Relaxed structures from a DFT study of a Si dangling bond (backed by two Si and one O) near the interface of SiO2 on Si(001) (model 3)

They can include metastable forms and reference structures, such as a clean host or a free molecule. Learned potentials proposed many of the starting structures, and made any amorphous part.

A reaction's end (FH5O69Si133), relaxed in r2SCAN:
208
Lattice="10.8886 0 0 0 10.8886 0 0.5359 0.1607 30.0152" pbc="T T T"
O 2.814 8.201 0.143
O 8.306 2.711 0.241
Si 4.422 4.081 0.6
Si 1.665 7.099 0.59
Si 3.936 9.324 0.603
Si 9.143 9.095 0.75
Si 1.208 1.291 0.754
Si 7.248 1.56 0.777
Si 9.4 3.799 0.831
Si 7.443 7.387 0.771
Si 2.824 5.392 1.813
Si 2.841 0.062 1.934
Si 5.567 8.219 1.939
Si 8.303 5.531 1.981
Si 0.097 8.202 1.963
Si 5.679 2.772 2.061
Si 8.299 10.844 2.099
Si 10.88 2.64 2.202
Si 4.21 6.759 3.245
Si 4.224 1.394 3.327
Si 1.485 4.093 3.311
Si 1.455 9.588 3.323
Si 6.971 4.171 3.41
Si 9.712 6.796 3.378
Si 6.834 9.57 3.409
Si 9.603 1.269 3.541
Si 2.846 8.163 4.618
Si 2.848 2.744 4.689
Si 0.161 5.438 4.734
Si 5.543 5.479 4.723
Si 8.275 8.173 4.691
Si 5.525 0.046 4.765
Si 8.274 2.746 4.777
Si 0.143 10.853 4.812
Si 1.499 1.381 6.091
Si 6.9 1.398 6.12
Si 4.198 4.102 6.076
Si 9.678 4.082 6.101
Si 1.514 6.827 6.059
Si 6.923 6.828 6.081
Si 4.168 9.519 6.058
Si 9.626 9.502 6.109
Si 8.292 5.448 7.429
Si 2.853 5.468 7.445
Si 5.553 8.19 7.436
Si 11.012 8.15 7.436
Si 2.833 10.887 7.439
Si 0.135 2.72 7.467
Si 5.548 2.756 7.461
Si 8.28 10.904 7.453
Si 4.189 1.377 8.788
Si 9.646 1.365 8.831
Si 1.499 4.089 8.807
Si 6.937 4.1 8.813
Si 4.214 6.825 8.823
Si 9.66 6.79 8.795
Si 1.465 9.529 8.801
Si 6.904 9.554 8.809
Si 8.279 8.157 10.121
Si 2.862 2.732 10.172
Si 8.281 2.737 10.193
Si 11.017 5.428 10.159
Si 5.588 5.46 10.176
Si 2.833 8.19 10.175
Si 5.538 10.936 10.157
Si 11.009 10.88 10.18
Si 1.507 1.359 11.521
Si 6.87 1.402 11.547
Si 4.238 4.092 11.54
Si 9.668 4.091 11.55
Si 1.493 6.776 11.518
Si 6.955 6.819 11.536
Si 9.615 9.498 11.495
Si 4.182 9.591 11.525
Si 10.952 8.09 12.832
Si 5.572 8.226 12.819
Si 8.206 10.847 12.812
Si 11.049 2.712 12.868
Si 2.899 5.455 12.894
Si 8.314 5.457 12.925
Si 5.557 2.777 12.989
Si 2.842 10.929 12.951
Si 9.588 1.315 14.076
Si 1.423 9.437 14.131
Si 1.556 4.059 14.233
Si 4.273 6.894 14.209
Si 9.658 6.794 14.335
Si 6.881 9.528 14.26
Si 4.196 1.414 14.385
Si 6.963 4.161 14.35
Si 10.878 10.752 15.392
Si 8.371 2.679 15.543
Si 2.808 8.179 15.525
Si 11.095 5.393 15.599
Si 8.26 8.199 15.647
Si 5.758 5.762 15.656
Si 5.575 10.906 15.681
Si 3.042 2.978 15.762
O 1.063 0.887 16.095
Si 10.107 3.646 16.793
Si 7.258 1.152 16.936
Si 4.211 4.633 16.873
Si 1.784 6.567 16.898
Si 3.997 9.634 16.895
Si 9.4 9.761 16.917
Si 0.82 2.005 17.243
O 2.335 2.606 17.255
Si 6.91 7.132 17.255
O 3.007 5.613 17.434
O 8.342 10.911 17.446
H 3.089 10.565 17.623
O 6.736 1.99 18.237
O 5.003 4.007 18.15
H 9.712 4.022 18.163
O 1.068 7.215 18.209
O 9.983 8.998 18.249
Si 5.379 8.537 18.383
O 11.196 1.202 18.552
Si 6.3 3.405 18.891
O 7.549 4.45 18.897
O 9.553 6.435 18.949
Si 10.61 7.675 18.962
Si 7.977 6.015 19.128
O 5.999 9.813 19.238
O 4.773 7.511 19.525
Si 10.92 1.216 20.141
O 5.838 3.133 20.4
O 9.33 1.155 20.503
O 11.034 8.107 20.462
O 4.677 0.784 20.747
O 0.67 2.582 20.688
O 7.712 6.3 20.72
Si 5.659 10.393 20.721
O 0.702 10.752 20.75
O 3.256 2.938 21.041
Si 4.563 7.66 21.132
Si 4.724 2.327 21.243
O 1.593 4.95 21.401
Si 10.937 9.418 21.406
O 7.042 10.874 21.379
O 3.037 7.253 21.473
O 4.918 9.195 21.534
Si 8.6 0.237 21.636
Si 1.78 3.331 21.582
O 9.359 9.697 21.667
O 5.517 6.676 21.978
Si 7.007 6.093 22.172
Si 2.34 6.059 22.313
O 6.974 4.539 22.649
O 5.233 2.481 22.775
O 0.801 9.15 22.802
O 8.755 0.963 23.063
O 1.508 2.828 23.09
O 3.491 5.235 23.1
O 7.722 6.948 23.35
O 1.365 6.677 23.436
Si 6.207 3.473 23.613
H 1.936 3.265 23.835
Si 0.679 8.038 23.966
O 10.034 7.706 24.253
Si 8.112 1.2 24.518
O 7.223 2.553 24.469
Si 3.92 5.114 24.644
O 5.318 4.318 24.672
Si 8.592 7.186 24.692
O 7.217 10.788 24.937
O 2.711 4.256 25.311
O 4.083 6.572 25.309
O 1.361 8.585 25.308
O 9.35 1.424 25.535
O 8.718 5.776 25.498
O 7.972 8.334 25.662
O 5.459 8.827 25.734
Si 6.915 9.534 25.929
H 2.838 10.568 25.858
O 0.795 2.668 26.186
Si 4.57 7.646 26.421
Si 2.16 9.408 26.446
Si 2.076 3.553 26.624
Si 10.187 2.221 26.658
O 9.381 3.594 26.994
Si 9.006 5.176 26.977
O 3.269 8.372 27.062
O 3.226 2.608 27.24
O 5.385 4.13 27.404
O 6.985 10.137 27.439
O 5.434 6.813 27.523
O 10.251 6.019 27.616
O 1.119 9.938 27.574
O 5.447 1.41 27.684
O 1.681 4.727 27.653
O 10.372 1.173 27.892
O 7.665 5.382 27.853
Si 4.651 2.79 27.968
Si 6.074 5.435 28.097
Si 6.188 0.202 28.478
Si 0.6 5.522 28.548
Si 11.038 10.747 28.581
O 9.924 9.732 29.189
O 1.387 6.737 29.27
O 5.106 10.177 29.272
H 7.701 7.311 29.352
O 7.221 0.9 29.498
O 4.525 3.045 29.567
O 10.849 4.51 29.621
F 2.106 2.544 29.656
O 5.784 5.344 29.699
O 0.98 0.308 29.901
